Relaxed point defects in Mo3TiMg4O12 (Cm)

Each is one defect in a periodic cell, named by the atoms that it adds and removes. Nearby atoms may have rearranged, and its site needn't be the most stable one. Unless it was free, the lattice is the bulk crystal's, which may come from another functional.

One Ti vacancy (Mg24Mo18O72Ti5), relaxed in r2SCAN:
119
Lattice="-10.0845 0 -0.0073 5.0423 8.7458 0.0037 13.436 0 -14.8275" pbc="T T T"
O 4.201 1.44 -14.826
O 9.238 1.425 -14.8
O 14.272 4.355 -14.815
O 9.23 7.273 -14.822
O 14.262 7.256 -14.819
O 11.744 2.896 -14.699
O 6.707 5.821 -14.723
O 11.755 8.733 -14.703
Mo 12.71 1.25 -13.679
Mo 7.661 1.63 -13.677
Mo 9.853 2.897 -13.671
Mo 7.663 4.164 -13.696
Mo 12.697 4.547 -13.68
Mo 14.893 5.809 -13.675
Mo 12.691 7.071 -13.68
Mo 7.662 7.461 -13.685
Mo 9.855 8.728 -13.678
O 5.946 1.318 -12.535
O 10.984 1.554 -12.532
O 3.224 2.896 -12.546
O 10.978 4.235 -12.534
O 5.944 4.473 -12.547
O 8.269 5.81 -12.549
O 5.941 7.153 -12.544
O 10.982 7.383 -12.532
O 13.31 8.723 -12.533
O 8.381 2.908 -12.273
O 13.425 5.811 -12.271
O 8.391 8.727 -12.274
Mg 5.042 2.897 -11.82
Mg 10.079 5.808 -11.793
Mg 15.124 8.725 -11.788
Mg 1.696 2.898 -11.134
Mg 6.737 5.806 -11.133
Mg 11.789 8.722 -11.119
O 2.545 1.41 -9.969
O 2.552 4.393 -9.977
O 7.614 1.448 -9.922
O 5.094 2.9 -9.858
O 10.116 2.889 -9.925
O 7.623 4.353 -9.924
O 5.056 5.845 -9.949
O 7.587 7.26 -9.937
O 12.626 7.269 -9.902
O 10.101 8.709 -9.947
O 10.118 5.795 -9.818
O 5.061 8.733 -9.819
Mo 4.125 1.256 -8.816
Mo -0.898 1.625 -8.771
Mo 6.977 2.908 -8.793
Mo 9.205 4.164 -8.762
Mo 4.129 4.539 -8.815
Mo 1.914 5.78 -8.772
Mo 4.117 7.089 -8.78
Mo 9.162 7.443 -8.797
Mo 6.959 8.73 -8.794
O 3.506 2.933 -7.817
O 5.836 1.565 -7.683
O 5.845 4.256 -7.677
O 10.874 7.15 -7.66
O 0.835 1.324 -7.633
O 0.83 4.444 -7.642
O 8.554 5.81 -7.644
O 5.841 7.388 -7.649
O 3.514 8.735 -7.647
O -1.645 2.9 -7.353
O 8.428 8.706 -7.38
O 3.395 5.783 -7.341
Mg 1.682 8.74 -6.884
Mg 6.743 5.822 -6.841
Mg 1.98 2.662 -6.574
Mg 5.051 2.877 -6.201
Mg -0.008 5.822 -6.189
Mg 5.023 8.743 -6.175
Mg 3.326 0.066 -5.364
O 3.624 1.881 -5.428
Mg -1.604 2.992 -5.378
Mg 3.387 5.851 -5.332
O -3.463 3.148 -5.042
O 1.671 8.616 -4.989
O -0.776 1.384 -4.894
O 6.683 5.959 -4.879
O -0.718 7.291 -4.901
O 4.322 7.414 -4.87
O 1.484 0.06 -4.793
O 1.371 3.025 -4.755
O -0.787 4.597 -4.825
O 1.54 5.841 -4.846
O 4.334 4.301 -4.749
Ti 6.042 4.497 -3.985
Mg 3.2 2.949 -3.853
Ti 0.911 7.397 -3.882
Mg -1.809 0.097 -3.798
Ti 0.744 1.537 -3.698
Mg -1.693 6 -3.694
Ti 0.698 4.512 -3.535
Ti 5.723 7.423 -3.537
O -4.313 1.524 -2.843
O -0.079 0.101 -2.681
O 0.037 5.988 -2.7
O 2.366 1.607 -2.612
O 2.352 4.308 -2.569
O -2.763 4.47 -2.605
O 5.102 5.869 -2.617
O -2.707 7.279 -2.551
O 2.35 7.449 -2.6
O -4.905 0.224 -2.539
O -2.908 1.407 -2.492
O -0.015 2.963 -2.531
Mg 3.266 5.877 -1.892
Mg -6.842 0.081 -1.848
Mg -1.839 2.987 -1.827
Mg 1.678 2.924 -1.202
Mg -3.399 5.834 -1.23
Mg 1.696 8.655 -1.12
O -6.708 2.888 -0.023
O -4.203 4.338 -0.017
O -1.688 5.805 -0.008
O 3.376 8.733 -0.002
